Relaxed structures: Be2CuGaSe4

In Be2CuGaSe4, every Cu atom was replaced by Li, Ag or Au. Each began in the structure of Be2CuGaSe4, and the atoms and the lattice relaxed within its symmetry.

Be2CuGaSe4 (I-42m), relaxed in PBEsol+D3(BJ) (GPAW):
{"group": "I-42m", "cell": {"a": 5.298, "c": 10.648}, "sites": [["Be", "4d", 0, 0.5, 0.25], ["Cu", "2a", 0, 0, 0], ["Ga", "2b", 0, 0, 0.5], ["Se", "8i", 0.2455, 0.2455, 0.8633]]}

Be2CuGaSe4 (I-42m), relaxed in revTPSS (VASP):
{"group": "I-42m", "cell": {"a": 5.37, "c": 10.791}, "sites": [["Be", "4d", 0, 0.5, 0.25], ["Cu", "2a", 0, 0, 0], ["Ga", "2b", 0, 0, 0.5], ["Se", "8i", 0.2478, 0.2478, 0.8641]]}

Be2LiGaSe4 (I-42m), relaxed in PBEsol (our DFT code):
{"group": "I-42m", "cell": {"a": 5.361, "c": 10.838}, "sites": [["Be", "4d", 0, 0.5, 0.25], ["Ga", "2b", 0, 0, 0.5], ["Li", "2a", 0, 0, 0], ["Se", "8i", 0.2493, 0.2493, 0.3624]]}

Be2LiGaSe4 (I-42m), relaxed in r2SCAN (our DFT code):
{"group": "I-42m", "cell": {"a": 5.4, "c": 10.87}, "sites": [["Be", "4d", 0, 0.5, 0.25], ["Ga", "2b", 0, 0, 0.5], ["Li", "2a", 0, 0, 0], ["Se", "8i", 0.2478, 0.2478, 0.363]]}

Be2LiGaSe4 (I-42m), relaxed in revTPSS (VASP):
{"group": "I-42m", "cell": {"a": 5.394, "c": 10.894}, "sites": [["Be", "4d", 0, 0.5, 0.25], ["Ga", "2b", 0, 0, 0.5], ["Li", "2a", 0, 0, 0], ["Se", "8i", 0.2483, 0.2483, 0.3628]]}

Be2AgGaSe4 (I-42m), relaxed in PBEsol (our DFT code):
{"group": "I-42m", "cell": {"a": 5.457, "c": 10.932}, "sites": [["Ag", "2a", 0, 0, 0], ["Be", "4d", 0, 0.5, 0.25], ["Ga", "2b", 0, 0, 0.5], ["Se", "8i", 0.2391, 0.2391, 0.3579]]}

Be2AgGaSe4 (I-42m), relaxed in r2SCAN (our DFT code):
{"group": "I-42m", "cell": {"a": 5.503, "c": 10.984}, "sites": [["Ag", "2a", 0, 0, 0], ["Be", "4d", 0, 0.5, 0.25], ["Ga", "2b", 0, 0, 0.5], ["Se", "8i", 0.2368, 0.2368, 0.3581]]}

Be2AgGaSe4 (I-42m), relaxed in revTPSS (VASP):
{"group": "I-42m", "cell": {"a": 5.493, "c": 11.01}, "sites": [["Ag", "2a", 0, 0, 0], ["Be", "4d", 0, 0.5, 0.25], ["Ga", "2b", 0, 0, 0.5], ["Se", "8i", 0.2374, 0.2374, 0.358]]}

Be2AuGaSe4 (I-42m), relaxed in PBEsol (our DFT code):
{"group": "I-42m", "cell": {"a": 5.444, "c": 10.933}, "sites": [["Au", "2a", 0, 0, 0], ["Be", "4d", 0, 0.5, 0.25], ["Ga", "2b", 0, 0, 0.5], ["Se", "8i", 0.2398, 0.2398, 0.3579]]}

Be2AuGaSe4 (I-42m), relaxed in r2SCAN (our DFT code):
{"group": "I-42m", "cell": {"a": 5.483, "c": 10.983}, "sites": [["Au", "2a", 0, 0, 0], ["Be", "4d", 0, 0.5, 0.25], ["Ga", "2b", 0, 0, 0.5], ["Se", "8i", 0.238, 0.238, 0.3584]]}

Be2AuGaSe4 (I-42m), relaxed in PBEsol+D3(BJ) (GPAW):
{"group": "I-42m", "cell": {"a": 5.4, "c": 10.885}, "sites": [["Au", "2a", 0, 0, 0], ["Be", "4d", 0, 0.5, 0.25], ["Ga", "2b", 0, 0, 0.5], ["Se", "8i", 0.2399, 0.2399, 0.357]]}

Be2AuGaSe4 (I-42m), relaxed in revTPSS (VASP):
{"group": "I-42m", "cell": {"a": 5.474, "c": 11.005}, "sites": [["Au", "2a", 0, 0, 0], ["Be", "4d", 0, 0.5, 0.25], ["Ga", "2b", 0, 0, 0.5], ["Se", "8i", 0.2384, 0.2384, 0.3581]]}
